Relaxed structures: Pnma MoO3(100) on I-4m2 KGa3(112)

5 cells of MoO3(100) on 1 of KGa3(112), with [02-1] along [11-1]; the film is strained by +4.2% and −0.5% in the plane and −2.4% along its normal. The learned potential PET-MAD placed the film on the substrate, for up to three pairs of terminations. DFT then relaxed up to 6 Å on each side of the interface, with the rest of the substrate held and the rest of the film rigid, and the same atoms of each slab alone.

The interface (54 Ga, 18 K, 30 Mo and 90 O atoms), relaxed in r2SCAN+rVV10:
192
Lattice="8.5341 0 0 0 8.7393 0 0 0 56" pbc="T T F"
Ga 2.956 5.056 6.829
K 3.104 1.651 7.358
Ga 1.631 7.281 7.399
Ga 0.594 4.917 7.914
K 5.923 4.332 8.278
Ga 3.983 7.158 8.285
Ga 5.933 8.63 8.633
Ga 8.096 7.513 8.783
K 0.111 2.156 9.62
Ga 2.682 5.317 9.588
Ga 1.935 7.783 10.07
Ga 0.244 5.705 10.385
Ga 5.174 1.273 10.531
Ga 3.613 3.447 11.045
Ga 2.808 0.905 11.524
K 5.412 6.442 11.488
Ga 6.074 2.987 12.038
K 8.119 0 12.376
Ga 8.119 4.37 12.376
Ga 1.614 3.032 12.723
Ga 4.866 0.9 13.267
K 2.297 6.554 13.303
Ga 4.153 3.47 13.692
Ga 2.481 1.338 14.178
Ga 7.459 5.708 14.326
Ga 5.787 7.84 14.813
K 7.644 2.185 15.202
Ga 5.075 5.269 15.238
Ga 8.327 7.401 15.781
Ga 1.822 0 16.129
K 1.822 4.37 16.129
Ga 3.852 7.401 16.477
Ga 7.103 5.269 17.02
K 4.534 2.185 17.056
Ga 6.391 7.84 17.445
Ga 4.719 5.708 17.932
Ga 1.163 1.338 18.08
Ga 8.025 3.47 18.566
Ga 7.312 0.9 18.991
K 1.347 6.554 18.956
Ga 2.03 3.032 19.535
K 4.059 0 19.882
Ga 4.059 4.37 19.882
Ga 6.089 3.032 20.23
Ga 0.806 0.9 20.774
K 6.771 6.554 20.809
Ga 0.094 3.47 21.199
Ga 6.956 1.338 21.685
Ga 3.4 5.708 21.833
Ga 1.728 7.84 22.32
K 3.585 2.185 22.709
Ga 1.016 5.269 22.744
Ga 4.267 7.401 23.288
K 6.31 4.512 23.627
Ga 6.337 8.725 23.701
Ga 8.33 7.271 24.063
Ga 3.01 5.375 24.483
K 0.362 2.062 24.61
Ga 2.275 7.923 24.84
Ga 5.722 1.415 25.698
Ga 4.01 3.562 25.797
Ga 0.793 5.825 25.823
Ga 3.181 1.032 26.134
K 5.634 6.852 26.903
Ga 6.6 3.438 27.009
Ga 2.056 2.789 27.54
Ga 0.21 4.358 27.912
Ga 4.436 3.416 28.237
Ga 5.934 1.297 28.412
Ga 3.545 0.977 28.698
K 2.967 6.224 29.432
K 8.29 7.921 29.468
O 0.455 5.294 29.624
O 2.353 0.007 29.715
O 7.295 1.737 29.717
O 5.634 6.918 29.754
O 4.137 4.01 29.942
O 3.131 1.891 31.45
Mo 7.318 1.767 31.527
O 8.195 3.563 31.524
Mo 0.46 5.21 31.494
Mo 5.627 6.994 31.498
O 1.395 7.094 31.493
Mo 2.219 0.027 31.599
O 6.523 0.065 31.56
Mo 3.925 3.539 31.661
O 0.539 0.955 31.826
O 4.809 5.42 31.841
O 5.657 2.691 31.941
O 2.204 4.458 31.865
O 7.384 6.208 31.864
O 3.967 7.963 31.891
O 2.293 0.16 33.625
O 0.55 5.376 33.626
O 7.401 1.884 33.679
O 3.955 3.635 33.695
O 5.72 7.187 33.752
O 4.834 1.038 34.041
O 1.41 2.757 34.013
O 6.547 4.521 34.03
O 3.104 6.261 34.027
O 8.296 8.007 34.02
Mo 0.621 1.135 34.257
Mo 5.777 2.894 34.258
Mo 2.301 4.664 34.254
Mo 7.453 6.396 34.257
Mo 4.093 8.143 34.256
O 0.582 1.052 35.913
O 5.702 2.8 35.913
O 2.289 4.548 35.913
O 7.409 6.296 35.913
O 3.995 8.044 35.913
O 6.554 0.179 36.473
O 3.141 1.927 36.473
O 8.261 3.675 36.473
O 4.848 5.423 36.473
O 1.434 7.171 36.473
Mo 6.631 0.331 38.139
Mo 3.218 2.079 38.139
Mo 8.338 3.827 38.139
Mo 4.924 5.575 38.139
Mo 1.511 7.322 38.139
O 2.246 0.156 38.343
O 7.367 1.904 38.343
O 3.953 3.652 38.343
O 0.54 5.4 38.343
O 5.66 7.148 38.343
O 4.798 0.984 38.608
O 1.384 2.731 38.608
O 6.505 4.479 38.608
O 3.091 6.227 38.608
O 8.211 7.975 38.608
O 6.484 0.061 40.423
O 3.07 1.809 40.423
O 8.191 3.557 40.423
O 4.777 5.304 40.423
O 1.364 7.052 40.423
O 0.496 0.892 40.688
O 5.616 2.64 40.688
O 2.202 4.388 40.688
O 7.323 6.136 40.688
O 3.909 7.883 40.688
Mo 4.652 0.714 40.892
Mo 1.238 2.462 40.892
Mo 6.359 4.21 40.892
Mo 2.945 5.957 40.892
Mo 8.066 7.705 40.892
O 4.733 0.864 42.559
O 1.319 2.612 42.559
O 6.439 4.36 42.559
O 3.026 6.108 42.559
O 8.146 7.856 42.559
O 7.291 1.738 43.113
O 3.877 3.486 43.113
O 0.464 5.234 43.113
O 5.584 6.982 43.113
O 2.171 8.73 43.113
Mo 7.214 1.587 44.777
Mo 3.8 3.335 44.777
Mo 0.387 5.083 44.777
Mo 5.507 6.831 44.777
Mo 2.093 8.579 44.777
O 6.445 0.034 44.993
O 3.031 1.782 44.993
O 8.152 3.53 44.993
O 4.738 5.278 44.993
O 1.324 7.026 44.993
O 0.492 0.931 45.241
O 5.612 2.679 45.241
O 2.199 4.427 45.241
O 7.319 6.175 45.241
O 3.905 7.923 45.241
O 2.218 0.095 47.072
O 7.338 1.843 47.072
O 3.924 3.591 47.072
O 0.511 5.339 47.072
O 5.631 7.087 47.072
O 4.799 1.006 47.339
O 1.386 2.754 47.339
O 6.506 4.502 47.339
O 3.092 6.25 47.339
O 8.213 7.998 47.339
Mo 0.646 1.182 47.547
Mo 5.766 2.93 47.547
Mo 2.353 4.678 47.547
Mo 7.473 6.426 47.547
Mo 4.059 8.174 47.547
O 0.553 1.028 49.202
O 5.673 2.775 49.202
O 2.26 4.523 49.202
O 7.38 6.271 49.202
O 3.966 8.019 49.202

The strained slab of Pnma MoO3(100) alone (30 Mo and 90 O atoms), relaxed in r2SCAN+rVV10:
120
Lattice="8.5341 0 0 0 8.7393 0 0 0 33.6" pbc="T T F"
O 2.22 0.043 7.194
O 7.341 1.791 7.194
O 3.928 3.539 7.194
O 0.514 5.286 7.194
O 5.634 7.034 7.194
Mo 7.262 1.638 8.851
Mo 3.848 3.386 8.851
Mo 0.435 5.134 8.851
Mo 5.555 6.881 8.851
Mo 2.141 8.629 8.851
O 6.5 0.078 9.063
O 3.086 1.826 9.064
O 8.207 3.574 9.064
O 4.793 5.321 9.063
O 1.38 7.069 9.063
O 0.55 0.987 9.317
O 5.671 2.735 9.317
O 2.257 4.483 9.317
O 7.378 6.231 9.317
O 3.964 7.978 9.316
O 2.284 0.164 11.146
O 7.404 1.913 11.146
O 3.991 3.66 11.146
O 0.577 5.408 11.146
O 5.697 7.156 11.146
O 4.87 1.07 11.395
O 1.456 2.818 11.395
O 6.577 4.566 11.395
O 3.163 6.314 11.395
O 8.284 8.062 11.395
Mo 0.683 1.269 11.61
Mo 5.804 3.017 11.61
Mo 2.39 4.765 11.61
Mo 7.511 6.512 11.61
Mo 4.097 8.26 11.61
O 0.606 1.112 13.271
O 5.727 2.86 13.271
O 2.313 4.608 13.271
O 7.434 6.355 13.271
O 4.02 8.103 13.271
O 6.579 0.239 13.831
O 3.165 1.987 13.831
O 8.286 3.734 13.831
O 4.872 5.482 13.831
O 1.458 7.23 13.831
Mo 6.656 0.391 15.497
Mo 3.242 2.138 15.497
Mo 8.363 3.886 15.497
Mo 4.949 5.634 15.497
Mo 1.535 7.382 15.497
O 2.271 0.216 15.701
O 7.391 1.963 15.701
O 3.978 3.711 15.701
O 0.564 5.459 15.701
O 5.684 7.207 15.701
O 4.822 1.043 15.966
O 1.408 2.791 15.966
O 6.529 4.539 15.966
O 3.115 6.287 15.966
O 8.236 8.034 15.966
O 6.508 0.12 17.782
O 3.095 1.868 17.782
O 8.215 3.616 17.782
O 4.802 5.364 17.782
O 1.388 7.112 17.782
O 0.52 0.951 18.046
O 5.64 2.699 18.046
O 2.227 4.447 18.046
O 7.347 6.195 18.046
O 3.934 7.943 18.046
Mo 4.676 0.773 18.251
Mo 1.263 2.521 18.251
Mo 6.383 4.269 18.251
Mo 2.97 6.017 18.251
Mo 8.09 7.765 18.251
O 4.757 0.924 19.917
O 1.343 2.672 19.917
O 6.464 4.42 19.917
O 3.05 6.168 19.917
O 8.171 7.915 19.917
O 2.195 0.05 20.471
O 7.316 1.798 20.471
O 3.902 3.545 20.471
O 0.488 5.293 20.471
O 5.609 7.041 20.471
Mo 7.238 1.647 22.135
Mo 3.825 3.395 22.135
Mo 0.411 5.142 22.135
Mo 5.531 6.89 22.135
Mo 2.118 8.638 22.135
O 6.469 0.094 22.351
O 3.056 1.842 22.351
O 8.176 3.59 22.351
O 4.762 5.337 22.351
O 1.349 7.085 22.351
O 0.516 0.991 22.599
O 5.637 2.739 22.599
O 2.223 4.487 22.599
O 7.343 6.234 22.599
O 3.93 7.982 22.599
O 2.242 0.155 24.43
O 7.362 1.903 24.43
O 3.949 3.65 24.43
O 0.535 5.398 24.43
O 5.656 7.146 24.43
O 4.824 1.066 24.697
O 1.41 2.814 24.697
O 6.531 4.562 24.697
O 3.117 6.31 24.697
O 8.237 8.057 24.697
Mo 0.67 1.242 24.905
Mo 5.791 2.99 24.905
Mo 2.377 4.738 24.905
Mo 7.497 6.485 24.905
Mo 4.084 8.233 24.905
O 0.577 1.087 26.56
O 5.698 2.835 26.56
O 2.284 4.583 26.56
O 7.405 6.331 26.56
O 3.991 8.079 26.56
